CsInO2 (R-3m)

CsInO2 was modelled from RbInO2 (R-3m; itself a constructed crystal) by replacing Rb by Cs.

How was it computed?
r2SCAN: meta-GGA DFT (VASP), gave the structure
G0W0@PBEsol: many-body GW (VASP), at the r2SCAN geometry

Computing times, on virtual CPUs of a shared AMD EPYC server
Method | k-points | One run
r2SCAN (VASP) | 10×10×10 | 3.9 min on 1 CPU
r2SCAN+rVV10 (VASP) | 10×10×10 | 4.5 min on 1 CPU
mTASK (VASP) | 10×10×10 | 16 min on 1 CPU
M06-HF (VASP) | 6×6×6 | 15 min on 16 CPUs
HSE06 (VASP) | 6×6×6 | 6.3 min on 16 CPUs
G0W0@PBEsol (VASP) | 5×5×5 | 8 min on 16 CPUs
evGW0@PBEsol (VASP) | 4×4×4 | 9.8 min on 16 CPUs
One run is the wall time to compute the 4-atom cell from scratch, at fixed geometry with those k-points, plus any analysis of its bands, orbitals and charges, which differs between methods.

The G0W0@PBEsol gap is rough, as its basis and k-mesh aren't fully converged. For the thermal conductivity, force constants were fitted to randomly displaced supercells, with k-meshes of their own, for the phonons' Boltzmann equation with three-phonon, four-phonon and isotope scattering. The crystal is perfect, ordered and at its 0 K volume, and conduction and scattering by electrons are left out. With r2SCAN or PBEsol, half of about 90 measured crystals came within a fifth and nine in ten within a factor of 2, not counting the softest and most anharmonic, for which no value is given. Heat that tunnels between modes is added, by Wigner's formula. Where no program gave Born charges under r2SCAN, PBEsol's were used, which in eleven tests changed a value by up to 4%. A learned potential lacks long-range dipole forces, and is typically 10 to 25% from DFT.

Where are the atoms?
data_CsInO2
_symmetry_space_group_name_H-M 'R-3m'
_symmetry_Int_Tables_number 166
_cell_length_a 3.43
_cell_length_b 3.43
_cell_length_c 20.139
_cell_angle_alpha 90
_cell_angle_beta 90
_cell_angle_gamma 120
loop_
_atom_site_label
_atom_site_fract_x
_atom_site_fract_y
_atom_site_fract_z
O1 0 0 0.2209
Cs1 0 0 0
In1 0 0 0.5

What does the calculation predict?
Band gap (eV): r2SCAN gives 2.69, G0W0@PBEsol gives 3.27
Formation energy (eV/atom): r2SCAN gives −1.659
Volume per atom (Å³): r2SCAN gives 17.10
Mean lattice thermal conductivity at 300 K (W/(m K)): r2SCAN gives 6.12

In r2SCAN the gap is direct; the valence edge is mainly O p. The self-consistent evGW0@PBEsol in the program VASP gives a band gap of 3.51 eV. M06-HF typically makes a semiconductor's gap 4.5 eV too wide. The hybrid M06-HF in the program VASP disagrees on the band gap, giving 10.69 eV.

What is known of its stability?
At 0 K, r2SCAN finds no imaginary vibration at the zone centre.